Relaxed structures: Fd-3m Ge(100) on P21/m ZrSe3(001)

4 cells of Ge(100) on 3 of ZrSe3(001), with [001] along [100]; the film is strained by −0.3% and −4.2% in the plane and +2.2% along its normal. The learned potential PET-MAD placed the film on the substrate, for up to three pairs of terminations. DFT then relaxed up to 6 Å on each side of the interface, with the rest of the substrate held and the rest of the film rigid, and the same atoms of each slab alone.

The interface (Ge64H8Se54Zr18), relaxed in r2SCAN+rVV10:
144
Lattice="0 5.4177 0 -11.283 0 0 0 0 64" pbc="T T F"
Se -10.35 2.155 7.047
Se -6.589 2.155 7.047
Se -2.828 2.155 7.047
Se -10.341 5.232 7.023
Se -6.58 5.232 7.023
Se -2.819 5.232 7.023
Zr -8.465 0.978 8.668
Zr -4.704 0.978 8.668
Zr -0.943 0.978 8.668
Se -8.462 3.69 9.655
Se -4.701 3.69 9.655
Se -0.94 3.69 9.655
Se -10.344 0.977 10.65
Se -6.583 0.977 10.65
Se -2.822 0.977 10.65
Zr -10.343 3.688 11.636
Zr -6.582 3.688 11.636
Zr -2.821 3.688 11.636
Se -8.462 2.49 13.241
Se -4.701 2.49 13.241
Se -0.94 2.49 13.241
Se -8.462 4.844 13.298
Se -4.701 4.844 13.298
Se -0.94 4.844 13.298
Se -10.343 1.056 16.477
Se -6.582 1.056 16.477
Se -2.821 1.056 16.477
Se -10.343 3.41 16.535
Se -6.582 3.41 16.535
Se -2.821 3.41 16.535
Zr -8.462 2.211 18.139
Zr -4.701 2.211 18.139
Zr -0.94 2.211 18.139
Se -8.462 4.924 19.112
Se -4.701 4.924 19.112
Se -0.94 4.924 19.112
Se -10.343 2.209 20.128
Se -6.582 2.209 20.128
Se -2.821 2.209 20.128
Zr -10.343 4.922 21.1
Zr -6.582 4.922 21.1
Zr -2.821 4.922 21.1
Se -8.462 3.724 22.705
Se -4.701 3.724 22.705
Se -0.94 3.724 22.705
Se -8.462 0.66 22.762
Se -4.701 0.66 22.762
Se -0.94 0.66 22.762
Se -10.343 2.29 25.942
Se -6.582 2.29 25.942
Se -2.821 2.29 25.942
Se -10.343 4.644 25.999
Se -6.582 4.644 25.999
Se -2.821 4.644 25.999
Zr -8.462 3.445 27.603
Zr -4.701 3.445 27.603
Zr -0.94 3.445 27.603
Se -8.47 0.748 28.609
Se -4.691 0.728 28.599
Se -0.923 0.745 28.646
Se -6.581 3.451 29.55
Se -10.324 3.438 29.601
Se -2.828 3.454 29.582
Zr -10.295 0.745 30.642
Zr -2.856 0.744 30.62
Zr -6.576 0.753 30.593
Se -4.701 2.011 32.142
Se -0.993 2.136 32.134
Se -4.731 4.679 32.096
Se -0.921 4.81 32.077
Se -8.389 2.226 32.153
Se -8.417 4.902 32.159
Ge -5.45 5.342 34.338
Ge -7.394 1.609 34.357
Ge -1.469 1.621 34.534
Ge -11.063 5.242 34.466
Ge -3.532 0.786 35.609
Ge -6.373 3.459 35.628
Ge -9.172 0.732 35.758
Ge -0.691 3.49 35.841
Ge -4.895 2.173 37.105
Ge -10.509 2.153 37.221
Ge -7.765 4.763 37.163
Ge -2.211 4.815 37.173
Ge -6.325 0.771 38.552
Ge -0.713 0.759 38.575
Ge -3.551 3.466 38.646
Ge -9.138 3.486 38.67
Ge -7.754 2.119 40.049
Ge -2.112 2.119 40.049
Ge -10.574 4.828 40.049
Ge -4.933 4.828 40.049
Ge -9.164 0.765 41.496
Ge -3.522 0.765 41.496
Ge -6.343 3.474 41.496
Ge -0.702 3.474 41.496
Ge -10.574 2.119 42.942
Ge -4.933 2.119 42.942
Ge -7.754 4.828 42.942
Ge -2.112 4.828 42.942
Ge -6.343 0.765 44.388
Ge -0.702 0.765 44.388
Ge -9.164 3.474 44.388
Ge -3.522 3.474 44.388
Ge -7.754 2.119 45.835
Ge -2.112 2.119 45.835
Ge -10.574 4.828 45.835
Ge -4.933 4.828 45.835
Ge -9.164 0.765 47.281
Ge -3.522 0.765 47.281
Ge -6.343 3.474 47.281
Ge -0.702 3.474 47.281
Ge -10.574 2.119 48.727
Ge -4.933 2.119 48.727
Ge -7.754 4.828 48.727
Ge -2.112 4.828 48.727
Ge -6.343 0.765 50.174
Ge -0.702 0.765 50.174
Ge -9.164 3.474 50.174
Ge -3.522 3.474 50.174
Ge -7.75 2.122 51.62
Ge -2.108 2.122 51.62
Ge -10.57 4.831 51.62
Ge -4.929 4.831 51.62
Ge -9.159 0.768 53.066
Ge -3.517 0.768 53.066
Ge -6.338 3.477 53.066
Ge -0.697 3.477 53.066
Ge -10.568 2.124 54.502
Ge -4.926 2.124 54.502
Ge -7.747 4.833 54.502
Ge -2.106 4.833 54.502
Ge -6.341 0.777 55.909
Ge -0.7 0.777 55.909
Ge -9.162 3.486 55.909
Ge -3.521 3.486 55.909
H -7.113 1.678 56.85
H -1.472 1.678 56.85
H -8.407 2.588 56.867
H -2.765 2.588 56.867
H -9.934 4.386 56.85
H -4.292 4.386 56.85
H -11.228 5.297 56.867
H -5.586 5.297 56.867

The strained slab of Fd-3m Ge(100) alone (Ge64H8), relaxed in r2SCAN+rVV10:
72
Lattice="0 5.4177 0 -11.283 0 0 0 0 36" pbc="T T F"
Ge -8.194 2.369 6.609
Ge -2.553 2.373 6.613
Ge -9.941 4.035 7.443
Ge -4.303 4.038 7.443
Ge -6.498 3.341 8.221
Ge -0.854 3.342 8.223
Ge -9.118 0.75 8.307
Ge -3.478 0.753 8.308
Ge -10.579 2.075 9.735
Ge -4.94 2.077 9.735
Ge -7.635 4.868 9.761
Ge -1.994 4.869 9.761
Ge -9.126 3.489 11.153
Ge -3.485 3.488 11.153
Ge -6.31 0.784 11.254
Ge -0.668 0.785 11.254
Ge -7.729 2.125 12.64
Ge -2.088 2.125 12.64
Ge -10.55 4.833 12.64
Ge -4.908 4.833 12.64
Ge -9.139 0.77 14.087
Ge -3.498 0.77 14.087
Ge -6.319 3.479 14.087
Ge -0.677 3.479 14.087
Ge -10.55 2.125 15.533
Ge -4.908 2.125 15.533
Ge -7.729 4.833 15.533
Ge -2.088 4.833 15.533
Ge -6.319 0.77 16.98
Ge -0.677 0.77 16.98
Ge -9.139 3.479 16.98
Ge -3.498 3.479 16.98
Ge -7.729 2.125 18.426
Ge -2.088 2.125 18.426
Ge -10.55 4.833 18.426
Ge -4.908 4.833 18.426
Ge -9.139 0.77 19.872
Ge -3.498 0.77 19.872
Ge -6.319 3.479 19.872
Ge -0.677 3.479 19.872
Ge -10.55 2.125 21.319
Ge -4.908 2.125 21.319
Ge -7.729 4.833 21.319
Ge -2.088 4.833 21.319
Ge -6.319 0.77 22.765
Ge -0.677 0.77 22.765
Ge -9.139 3.479 22.765
Ge -3.498 3.479 22.765
Ge -7.725 2.127 24.211
Ge -2.083 2.127 24.211
Ge -10.546 4.836 24.211
Ge -4.904 4.836 24.211
Ge -9.134 0.773 25.657
Ge -3.493 0.773 25.657
Ge -6.314 3.482 25.657
Ge -0.672 3.482 25.657
Ge -10.543 2.129 27.093
Ge -4.902 2.129 27.093
Ge -7.723 4.838 27.093
Ge -2.081 4.838 27.093
Ge -6.317 0.782 28.5
Ge -0.675 0.782 28.5
Ge -9.137 3.491 28.5
Ge -3.496 3.491 28.5
H -7.089 1.683 29.441
H -1.447 1.683 29.441
H -9.909 4.392 29.441
H -4.268 4.392 29.441
H -8.382 2.594 29.458
H -2.741 2.594 29.458
H -11.203 5.302 29.458
H -5.562 5.302 29.458
